Relaxed structures: In0.5Ga0.5As/Al0.25Ga0.75As0.125Sb0.875 on InP(001)

Each layer is strained to the substrate's lattice, and an alloy is one quasirandom cell.

Bulk Al0.25Ga0.75As0.125Sb0.875, strained in its (001) plane (4 Al, 2 As, 12 Ga and 14 Sb atoms), relaxed in r2SCAN+rVV10:
32
Lattice="8.3226 0 0 0 8.3226 0 0 0 12.4566" pbc="T T T"
Al 0.013 -0.001 0.755
Ga 4.148 0.016 0.79
Ga 4.166 4.147 0.808
Al 8.321 4.16 0.774
Sb 2.069 0.02 2.375
Sb 6.253 0.021 2.377
Sb 2.074 4.143 2.368
Sb 6.253 4.141 2.372
Ga 2.088 6.239 3.899
Ga 6.236 6.226 3.922
Ga 2.004 2.086 3.984
Ga 6.328 2.101 4.005
As 0.019 2.116 5.463
Sb 4.152 2.097 5.487
Sb 0.016 6.227 5.468
Sb 4.145 6.221 5.487
Al 0.005 0.12 6.904
Ga 4.164 0.001 7.013
Ga 0.076 4.077 6.999
Ga 4.066 4.153 7.092
Sb 2.065 0.014 8.533
Sb 6.263 0.014 8.541
As 2.055 4.131 8.52
Sb 6.25 4.145 8.543
Ga 2.09 2.168 10.026
Al 2.074 6.124 9.992
Ga 6.23 2.08 10.12
Ga 6.246 6.24 10.101
Sb 0.021 2.094 11.63
Sb 0.023 6.227 11.634
Sb 4.139 2.098 11.66
Sb 4.142 6.226 11.663

A superlattice of the two layers (6 Al, 27 As, 30 Ga, 12 In and 21 Sb atoms), relaxed in r2SCAN:
96
Lattice="8.3226 0 0 0 8.3226 0 0 0 36.2348" pbc="T T T"
Ga 8.296 4.103 0.587
In 8.301 0.067 0.669
Ga 4.181 4.169 0.685
Ga 4.184 8.306 0.72
As 2.057 4.139 1.958
As 6.259 4.217 2.048
As 2.177 0.016 2.105
As 6.147 8.242 2.187
In 2.126 2.127 3.63
In 6.207 2.113 3.635
In 2.093 6.193 3.585
Ga 6.226 6.188 3.556
As 8.207 6.232 5
As 0.007 2.072 5.139
As 4.274 6.126 5.077
As 4.166 2.188 5.256
Ga 4.208 4.21 6.63
In 8.287 4.197 6.636
In 4.2 8.269 6.625
In 8.278 8.271 6.64
As 2.193 4.27 8.038
As 6.137 4.167 8.155
As 2.082 8.208 8.155
As 6.234 0 8.272
Ga 2.123 6.199 9.546
In 2.117 2.115 9.552
Ga 6.199 2.12 9.575
Ga 6.208 6.208 9.561
As 0.004 6.131 10.852
As 8.217 2.195 10.967
As 4.165 6.234 10.973
As 4.263 2.081 11.085
Ga 4.189 4.196 12.393
Ga 8.282 4.208 12.374
Ga 4.201 8.281 12.39
In 8.288 8.284 12.353
As 2.074 4.171 13.69
As 6.235 4.28 13.806
As 2.175 8.316 13.756
As 6.151 8.204 13.879
In 2.107 2.099 15.286
In 6.219 2.099 15.279
In 2.114 6.227 15.312
Ga 6.201 6.224 15.335
As 8.319 2.075 16.837
As 8.225 6.245 16.762
As 4.169 2.091 16.89
As 4.251 6.23 16.864
Al 8.303 4.177 18.125
Al 8.288 8.304 18.144
Ga 4.196 0.011 18.241
Ga 4.184 4.152 18.246
Sb 2.052 0.003 19.743
Sb 2.049 4.161 19.743
Sb 6.274 0.021 19.839
Sb 6.28 4.141 19.791
Ga 1.994 2.085 21.345
Ga 2.081 6.242 21.291
Ga 6.244 6.214 21.347
Ga 6.341 2.113 21.431
As 0.036 2.12 22.87
Sb 4.139 2.104 22.872
Sb 0.025 6.23 22.881
Sb 4.138 6.219 22.885
Al 0.012 0.124 24.307
Ga 4.16 0.007 24.402
Ga 0.08 4.081 24.406
Ga 4.058 4.153 24.49
Sb 2.067 0.017 25.935
Sb 6.262 0.018 25.934
As 2.055 4.137 25.925
Sb 6.247 4.145 25.942
Ga 2.086 2.175 27.422
Al 2.074 6.128 27.393
Ga 6.233 2.08 27.52
Ga 6.247 6.244 27.502
Sb 0.025 2.102 29.033
Sb 4.134 2.098 29.047
Sb 0.028 6.225 29.04
Sb 4.137 6.232 29.062
Al 0.03 0.005 30.608
Ga 4.128 0.026 30.642
Ga 4.162 4.144 30.648
Al 0.002 4.161 30.648
Sb 6.251 0.033 32.191
Sb 2.091 4.133 32.234
Sb 6.235 4.138 32.219
Sb 2.067 0.036 32.26
Ga 6.213 6.249 33.729
Ga 6.32 2.085 33.841
Ga 2.111 6.234 33.758
Ga 2.011 2.099 33.895
Sb 8.315 6.183 35.249
As 8.302 2.156 35.307
Sb 4.17 6.25 35.348
Sb 4.191 2.067 35.383
